Relaxed point defects in Pd16B3 (C2/c)

Each is one defect in a periodic cell, named by the atoms that it adds and removes. Nearby atoms may have rearranged, and its site needn't be the most stable one. Unless it was free, the lattice is the bulk crystal's, which may come from another functional.

One interstitial H atom (B6HPd32), relaxed in r2SCAN with the lattice free:
39
Lattice="0.0093 8.11 -0.0003 -4.0988 -0.005 8.0943 8.1135 -12.1556 -0.0338" pbc="T T T"
B 5.146 -4.995 0.019
Pd 3.04 -1.088 -0.011
B 2.986 0.947 0.016
Pd 0.954 1.007 0
Pd 1.024 5.064 0.041
B 7.094 -9.118 1.939
Pd 7.087 -11.177 1.977
Pd 7.091 -7.052 1.972
Pd 5.071 -5.062 2.049
Pd 3.051 -3.05 1.959
Pd 1.006 -1.017 1.968
Pd 5.041 -1.009 1.986
Pd 1.04 3.041 1.986
Pd 3.046 1.007 2.051
Pd 5.053 -7.094 3.965
Pd 3.034 -5.135 4.01
Pd 0.982 -3.073 4.009
B 3.097 -3.106 4.018
Pd 5.123 -3.036 4
Pd -1.097 -1.028 4.033
B 0.935 -0.981 4.02
Pd 3.055 -0.993 4.025
Pd 1.032 1.064 3.979
Pd -1.07 3.084 4.06
H -0.028 2.025 5.09
Pd 2.985 -7.093 6.038
Pd 1.046 -5.014 6.035
Pd 5.024 -5.039 6.028
Pd -1.098 0.948 6.042
Pd -1.018 -3.025 6.061
Pd 3.04 -3.034 6.073
Pd 0.979 -1.015 6.076
Pd -3.069 2.998 6.073
B -3.068 5.055 6.07
Pd 3.003 -9.114 7.984
Pd 0.988 -7.116 8.065
Pd 3.077 -5.062 8.063
Pd 0.987 -2.964 8.068
Pd -1.054 3.056 8.07

One interstitial N atom (B12NPd64), relaxed in r2SCAN with the lattice free:
77
Lattice="-8.1065 -4.0776 -0.0023 -4.0454 4.0591 -8.1072 8.084 -12.1879 -0.0011" pbc="T T T"
Pd -3.062 -7.126 -8.079
Pd -4.99 -5.072 -8.088
Pd -3.11 -3.076 -8.089
Pd -7.049 -2.976 -8.091
Pd -9.1 -1.105 -8.106
Pd -1.01 -1.024 -8.095
B -7.012 -5.004 -7.956
B -1.087 -3.149 -7.969
Pd -3.024 0.994 -8.047
B -5.104 -9.135 -6.266
Pd -11.126 -1.055 -6.154
Pd -0.991 -11.206 -6.08
Pd -3.045 -9.138 -6.129
Pd 1.011 -9.147 -6.062
Pd -5.101 -7.07 -6.118
Pd -1.016 -7.13 -6.133
Pd 3.014 -7.121 -6.12
Pd -3.045 -5.094 -6.11
Pd 0.944 -5.061 -6.128
Pd -9.097 -3.084 -6.123
Pd -5.059 -3.097 -6.062
Pd -7.111 -1.04 -6.082
B -5.056 -1.032 -6.079
Pd -2.998 -1.039 -6.09
Pd -5.061 1.035 -6.092
Pd -7.103 -5.087 -5.964
Pd -1.029 -3.054 -5.972
Pd -2.99 -11.189 -4.219
Pd -1 -13.223 -4.074
Pd 0.994 -11.194 -4.117
Pd -1.002 -9.209 -4.106
Pd 2.955 -9.166 -4.084
B 4.987 -9.214 -4.105
Pd -5.196 -9.031 -4.12
B -0.955 -7.179 -4.07
Pd -3.06 -7.127 -4.081
Pd 1.072 -7.117 -4.082
B -3.093 -5.01 -4.055
B -9.034 -3.149 -4.063
Pd 0.987 -3.027 -4.08
Pd -3.056 0.925 -4.079
Pd -5.124 -5.105 -4.037
Pd -0.981 -5.066 -4.042
Pd -7.012 -3.061 -4.043
Pd -3.054 -2.984 -4.036
Pd -1.031 -1.093 -4.023
Pd -5.068 -1.03 -4.007
N -4.077 -10.136 -3.051
Pd -1.071 -11.181 -2.07
Pd -5.065 -3.071 -2.07
Pd -3.046 -1.022 -2.055
Pd 1.003 -13.264 -2.045
B 0.995 -11.212 -2.042
Pd 3.047 -11.172 -2.047
Pd 0.947 -9.142 -2.04
Pd 5.018 -9.148 -2.045
Pd -2.929 -9.04 -1.987
Pd 2.937 -7.232 -2.001
Pd -5.034 -7.097 -2.004
Pd -0.969 -7.086 -1.999
Pd -7.092 -5.056 -2.013
Pd -3.031 -5.09 -1.993
Pd 1.011 -5.105 -2.005
Pd -1.048 -3.05 -2.016
B 1.007 -3.035 -2.002
Pd -1.014 0.992 -2.005
Pd -1.051 -13.208 -0.164
Pd 0.925 -15.249 -0.007
Pd 2.996 -13.193 -0.016
B 5.107 -13.142 -0.003
Pd -3.049 -11.183 -0.013
Pd 5.044 -11.103 -0.026
Pd 2.991 -9.235 -0.002
Pd -1.005 -5.08 -0.044
B -5.128 -3.127 -0.031
Pd -3.014 -3.078 -0.007
Pd -0.946 -1.02 -0.001

One interstitial F atom (B12FPd64), relaxed in r2SCAN with the lattice free:
77
Lattice="-8.1196 -4.0661 0.0086 -4.059 4.0832 -8.0789 8.1439 -12.2464 -0.0104" pbc="T T T"
B 1.084 -9.128 -8.067
Pd -1.006 -5.174 -8.078
Pd -3.128 -3.058 -8.062
B -1.1 -3.139 -8.055
Pd -7.099 -2.994 -8.072
Pd -5.021 3.041 -8.071
Pd -7.115 -7.157 -8.021
Pd -2.996 -7.151 -7.964
Pd -5.014 -5.064 -8.026
Pd -3.043 1.01 -8.032
Pd -1.014 -11.251 -6.22
Pd 3.017 -7.196 -6.103
Pd -5.063 -7.122 -6.066
Pd -0.971 -7.122 -6.103
Pd -3.036 -5.088 -6.091
Pd 0.994 -5.104 -6.058
Pd -9.135 -3.105 -6.112
Pd -11.164 -1.003 -6.076
Pd -3.021 -1.041 -6.066
Pd -5.05 1.051 -6.087
B -5.049 -9.197 -6.025
Pd -2.986 -9.208 -6.037
Pd 1.015 -9.211 -6.016
Pd -7.106 -5.099 -6.02
Pd -5.083 -3.083 -6.039
Pd -1.032 -3.075 -6.011
Pd -7.155 -1.027 -6.046
B -5.091 -1.013 -6.047
Pd -5.142 -5.12 -4.052
Pd 1.02 -3.061 -4.098
Pd -0.989 -13.445 -4.029
Pd 1.265 -11.258 -4.042
Pd -3.319 -11.18 -4.015
F -1.036 -11.227 -4.046
Pd 2.967 -9.184 -4.036
B 4.995 -9.169 -4.04
Pd -5.115 -9.124 -3.966
Pd -0.985 -9.054 -4.016
Pd -3.068 -7.136 -4.047
B -0.922 -7.094 -4.021
Pd 1.12 -7.113 -4.038
B -3.116 -5.032 -4.041
Pd -0.991 -5.037 -4.027
B -9.092 -3.209 -4.031
Pd -7.04 -3.106 -4.043
Pd -3.053 -3.001 -4.036
Pd -5.058 -1.052 -3.98
Pd -1.019 -1.144 -4.039
Pd -3.103 0.96 -4.039
Pd -3.032 -9.189 -2.059
Pd -5.085 -3.083 -2.106
Pd 1.019 -13.308 -2.031
B 1.072 -11.24 -1.958
Pd 3.135 -11.224 -1.989
Pd 1.001 -9.17 -1.999
Pd 5.097 -9.162 -1.984
Pd 2.986 -7.151 -2.016
Pd -5.033 -7.139 -2.016
Pd -7.111 -5.076 -2.018
Pd -3.053 -5.095 -1.983
Pd 0.998 -5.132 -2.006
Pd -1.041 -3.064 -2.007
B 1.025 -3.07 -2.025
Pd -3.04 -1.039 -2.048
Pd -1.035 0.96 -1.963
Pd -1.018 -7.113 -1.949
Pd -0.998 -11.219 -1.738
B -5.153 -3.153 -0.102
Pd 0.943 -15.32 -0.039
Pd -0.999 -13.307 -0.011
Pd 3.037 -13.242 -0.037
Pd 5.086 -11.172 -0.007
B -2.989 -9.117 -0.004
Pd -5.082 -5.205 -0.025
Pd -1.027 -5.097 -0.037
Pd 3.021 -5.095 -0.012
Pd -3.013 -3.086 -0.029

One interstitial C atom (B12CPd64), relaxed in r2SCAN with the lattice free:
77
Lattice="-8.1308 -4.076 0.0064 -4.0535 4.067 -8.0555 8.1109 -12.1882 0.0053" pbc="T T T"
Pd -5.003 3.047 -8.053
Pd -3.119 -11.2 -8.04
Pd -7.12 -7.125 -8.02
Pd -3.04 -7.142 -8.019
Pd -5.058 -5.081 -8.027
Pd -7.112 -2.984 -8.036
Pd -3.12 -3.028 -8.039
Pd -7.084 0.985 -8.046
Pd -3.048 1.02 -8.001
B -7.169 -5.006 -7.939
Pd -3.021 -9.159 -6.055
Pd -1.009 -7.118 -6.149
Pd -3.057 -5.074 -6.099
Pd -9.136 -3.066 -6.074
Pd -11.173 -1.028 -6.078
Pd -1.028 -11.194 -5.988
B -5.088 -9.156 -6.039
Pd 1.025 -9.147 -5.998
Pd -5.082 -7.088 -6.039
Pd 3.044 -7.139 -6.046
Pd 0.984 -5.076 -6.048
Pd -5.083 -3.082 -6.025
Pd -1.032 -3.04 -6.01
Pd -7.141 -1.029 -6.038
B -5.083 -1.014 -6.034
Pd -3.023 -1.012 -6.027
Pd -5.07 1.047 -6.041
Pd -7.12 -5.088 -5.94
Pd 1.031 -11.208 -4.071
Pd -1.004 -9.179 -4.063
Pd -3.058 -7.121 -4.071
B -0.946 -7.062 -4.149
Pd 1.077 -7.088 -4.053
Pd 1.019 -3.052 -4.077
Pd -1.005 -13.202 -4.016
Pd -3.082 -11.122 -4.041
Pd -5.083 -9.139 -3.973
Pd 2.977 -9.139 -4.031
B 5.013 -9.077 -4.029
Pd -5.144 -5.094 -4.021
B -3.123 -5.004 -4.043
Pd -1.001 -5.009 -4.037
B -9.07 -3.138 -4.019
Pd -7.04 -3.06 -4.022
Pd -3.054 -2.978 -4.025
Pd -1.019 -1.093 -4.015
Pd -5.072 -1.025 -3.966
Pd -3.052 0.996 -4.038
Pd 3.024 -7.105 -2.058
Pd -5.073 -3.08 -2.05
Pd -3.031 -1.027 -2.052
Pd 1.004 -13.315 -2.002
B 1.129 -11.309 -2.018
Pd -1.026 -11.195 -2.015
Pd 3.134 -11.176 -2.013
Pd 7.094 -11.186 -1.97
C -1.008 -9.158 -2.018
Pd 1.027 -9.15 -2.018
Pd -3.06 -9.136 -2.025
Pd 5.066 -9.109 -1.972
Pd -5.048 -7.11 -2.016
Pd -1.008 -7.107 -2.013
Pd -7.114 -5.058 -2.01
Pd -3.048 -5.087 -1.981
Pd 1.007 -5.109 -2.025
Pd -1.048 -3.05 -2.001
B 1.016 -3.04 -2.011
Pd -1.033 -13.22 -0.051
Pd -1.023 -5.078 -0.051
Pd 3.023 -13.215 -0.008
B 5.131 -13.148 0.006
Pd 5.088 -11.11 -0.003
Pd 3.035 -9.212 -0.012
B 2.954 -7.186 -0.011
Pd -5.088 -5.17 0.004
Pd 2.969 -5.053 -0.001
B -5.142 -3.141 0.004

One interstitial O atom (B12OPd64), relaxed in r2SCAN with the lattice free:
77
Lattice="-8.1301 -4.0475 -0.0091 -4.0771 4.0553 -8.0843 8.1615 -12.2053 -0.0226" pbc="T T T"
Pd -3.11 -11.216 -8.101
Pd -5.167 -9.234 -8.109
B 1.076 -9.12 -8.104
Pd 0.989 -7.088 -8.101
Pd -4.986 -5.108 -8.099
Pd -7.108 -2.981 -8.078
Pd -9.155 -1.096 -8.073
Pd -7.114 0.971 -8.074
Pd -5.048 3.023 -8.079
Pd -3.056 1.01 -8.035
Pd -2.89 -6.978 -7.729
Pd -1.027 -11.208 -6.069
B -5.088 -9.174 -6.055
Pd -3.021 -9.164 -6.1
Pd 1.021 -9.181 -6.052
Pd 3.01 -7.194 -6.089
Pd -5.082 -7.093 -6.073
Pd -7.087 -5.107 -6.083
Pd 0.982 -5.075 -6.052
Pd -2.999 -4.976 -6.053
Pd -9.142 -3.061 -6.111
Pd -5.053 -3.086 -6.107
Pd -7.144 -1.034 -6.057
B -5.074 -1.021 -6.089
Pd -3.005 -1.027 -6.091
Pd -5.09 1.038 -6.066
Pd -3.079 3.034 -6.106
Pd -0.895 -7.097 -6.048
Pd -0.993 -3.039 -6.039
Pd -7.016 -3.157 -4.157
Pd -0.992 -13.2 -4.071
Pd 1.015 -11.22 -4.13
Pd -3.15 -11.093 -4.144
Pd -1.013 -9.193 -4.121
Pd 2.979 -9.18 -4.069
B 5.018 -9.094 -4.078
Pd -3.037 -7.116 -4.104
Pd -5.114 -5.112 -4.087
Pd 1.017 -3.044 -4.089
Pd -1.005 -1.093 -4.06
Pd -3.058 0.985 -4.067
Pd -5.111 -9.105 -4.003
B -0.917 -7.166 -3.996
Pd 1.115 -7.127 -4.025
Pd -0.967 -5.05 -4.014
B -3.083 -4.999 -4.006
B -9.06 -3.102 -4.043
Pd -3.02 -2.964 -4.048
Pd -5.038 -1.039 -4.029
Pd 1.15 -13.617 -2.23
Pd -1.338 -11.051 -2.207
B 1.075 -11.156 -2.1
Pd 3.106 -11.208 -2.061
Pd -3.106 -9.054 -2.114
Pd 3.074 -7.115 -2.072
Pd -5.003 -3.159 -2.092
Pd -3.055 -1.026 -2.056
Pd 5.065 -9.175 -2.025
Pd 1.035 -9.128 -2.03
Pd -5.052 -7.052 -2.04
Pd -1.001 -7.135 -1.966
Pd -3.012 -5.099 -1.97
Pd 1.031 -5.106 -2.015
Pd -7.121 -5.017 -2.032
Pd -1.043 -3.032 -2.012
B 1.017 -3.037 -2.019
Pd -1.066 0.96 -1.986
O 0.32 -11.96 -1.287
B -2.945 -9.065 -0.06
Pd -0.995 -5.071 -0.065
Pd 3.033 -13.199 -0.046
Pd -3.012 -11.18 -0.026
Pd 3.112 -9.179 -0.019
Pd 0.98 -7.109 -0.03
B 3.007 -7.148 -0.013
Pd 3.052 -5.041 -0.023
B -5.158 -3.114 -0.034

One interstitial Cl atom (B12ClPd64), relaxed in r2SCAN with the lattice free:
77
Lattice="-8.119 -4.1504 -0.0116 -4.0181 4.0462 -8.1658 7.999 -12.2121 -0.0177" pbc="T T T"
Pd -7.128 -7.201 -8.181
Pd -3.145 -7.215 -8.172
Pd -5.005 -1.002 -8.169
Pd -1.143 -5.281 -8.117
B -7.01 -5.056 -8.082
B -1.099 -3.219 -8.065
Pd -7.013 -3.004 -8.083
Pd -0.995 -1.04 -8.085
Pd -2.985 0.978 -8.126
Pd -4.96 -5.092 -8.001
Pd -3.13 -3.066 -8.004
B -5.192 -9.223 -6.394
Pd -3.123 -9.226 -6.269
Pd -1.038 -11.314 -6.213
Pd 0.95 -9.22 -6.168
Pd -1.086 -7.223 -6.172
Pd 2.935 -7.158 -6.245
Pd -5.139 -7.144 -6.203
Pd 0.863 -5.102 -6.244
Pd -9.098 -3.149 -6.162
Pd -3.007 2.979 -6.23
Pd -3.044 -5.154 -6.1
Pd -7.104 -1.085 -6.109
B -5.051 -1.052 -6.089
Pd -2.994 -1.026 -6.082
Pd -5.048 1.012 -6.145
Pd -7.105 -5.149 -6.043
Pd -5.061 -3.116 -6.021
Pd -1.027 -3.066 -6.036
Pd -3.045 -11.33 -4.445
Pd -1.077 -9.309 -4.267
Pd -5.295 -9.12 -4.33
Pd 0.901 -11.284 -4.173
Pd 2.849 -9.239 -4.159
B 4.886 -9.209 -4.173
Pd 1.009 -7.157 -4.195
Pd -1.102 -13.343 -4.137
B -1.015 -7.268 -4.062
Pd -3.114 -7.203 -4.148
Pd -5.132 -5.179 -4.076
Pd -0.98 -5.104 -4.101
B -9.065 -3.236 -4.102
Pd -7.035 -3.14 -4.076
Pd -3.027 -3.035 -4.058
Pd 0.979 -3.015 -4.117
Pd -1.025 -1.107 -4.054
Pd -3.07 0.933 -4.086
B -3.096 -5.072 -4.048
Pd -5.07 -1.064 -4.015
Cl -4.11 -10.203 -2.722
Pd -1.223 -11.326 -2.172
Pd 0.901 -13.396 -2.088
B 0.842 -11.368 -2.086
Pd 2.901 -11.222 -2.078
Pd 0.642 -9.314 -2.066
Pd 4.868 -9.207 -2.09
Pd -5.052 -3.141 -2.117
Pd -3.048 -1.052 -2.088
Pd -2.509 -8.795 -1.969
Pd 2.523 -7.591 -1.964
Pd -4.995 -7.163 -2.018
Pd -0.791 -6.92 -1.996
Pd -3.002 -5.152 -2.001
Pd -7.092 -5.114 -2.046
Pd 1.1 -5.067 -2.03
Pd -1.02 -3.079 -2.041
B 1.05 -3.005 -2.039
Pd -1.03 0.975 -2.029
Pd -1.175 -13.317 -0.234
Pd 2.903 -13.266 -0.065
B 5.016 -13.201 -0.051
Pd 4.928 -11.162 -0.064
B -5.134 -3.179 -0.081
Pd 0.831 -15.356 -0.048
Pd -5.059 -5.223 -0.02
Pd -3.015 -3.111 -0.041
Pd -0.949 -1.042 -0.03
